Computed properties of ZrNb3C4 (I4/mmm)

This crystal was modelled from ZrTa3C4 (I4/mmm; itself a constructed crystal) by replacing Ta by Nb.

Method
r2SCAN: meta-GGA DFT (our DFT code), gave the structure
PBEsol: plane-wave DFT (our DFT code), relaxed for itself

Computing times, on virtual CPUs of a shared AMD EPYC server
Method | k-points | One run
r2SCAN (our DFT code) | 12×12×12 | 45 s on 1 CPU
PBEsol (our DFT code) | 12×12×12 | 35 s on 1 CPU
r2SCAN+D3(BJ)-ATM (our DFT code) | 12×12×12 | 49 s on 1 CPU
HSE06 (our DFT code) | 10×10×10 | 53 s on 8 CPUs
One run is the wall time to compute the 8-atom cell from scratch, at fixed geometry with those k-points, plus any analysis of its bands, orbitals and charges, which differs between methods.

The formation energy's elemental references include diamond-cubic C. The resistivity is only the part that phonons cause in a perfect, ordered crystal, by the Boltzmann equation with harmonic phonons and no thermal expansion. In tests, half of 74 compounds measured 1.1 to 2 times r2SCAN's value, or 1.2 to 2.1 times PBEsol's, in part from their defects. A quarter measured more, carbides often several times as much, and a few about a third less than was computed. The mean over directions is the inverse of the mean conductivity, and is near a polycrystal's value.

Structure
data_ZrNb3C4
_symmetry_space_group_name_H-M 'I4/mmm'
_symmetry_Int_Tables_number 139
_cell_length_a 4.536
_cell_length_b 4.536
_cell_length_c 9.062
_cell_angle_alpha 90
_cell_angle_beta 90
_cell_angle_gamma 90
loop_
_atom_site_label
_atom_site_fract_x
_atom_site_fract_y
_atom_site_fract_z
C1 0 0.5 0
C2 0 0 0.252
Zr1 0 0 0
Nb1 0 0 0.5
Nb2 0 0.5 0.25

Stability
At 0 K, r2SCAN finds no imaginary vibration in a supercell of 512 atoms.

Properties
Formation energy (eV/atom): r2SCAN gives −0.787, PBEsol gives −0.711
Volume per atom (Å³): r2SCAN gives 11.65, PBEsol gives 11.39
Resistivity from phonons at 300 K (mean over directions), in μΩ cm: r2SCAN gives 30.3, PBEsol gives 22.1
Bulk modulus (GPa): PBEsol gives 299

It has no band gap in r2SCAN, and the states at the Fermi level are mainly Nb d and C p. It has none in HSE06 either. GAM in the program VASP disagrees on the formation energy, giving −0.065 eV/atom.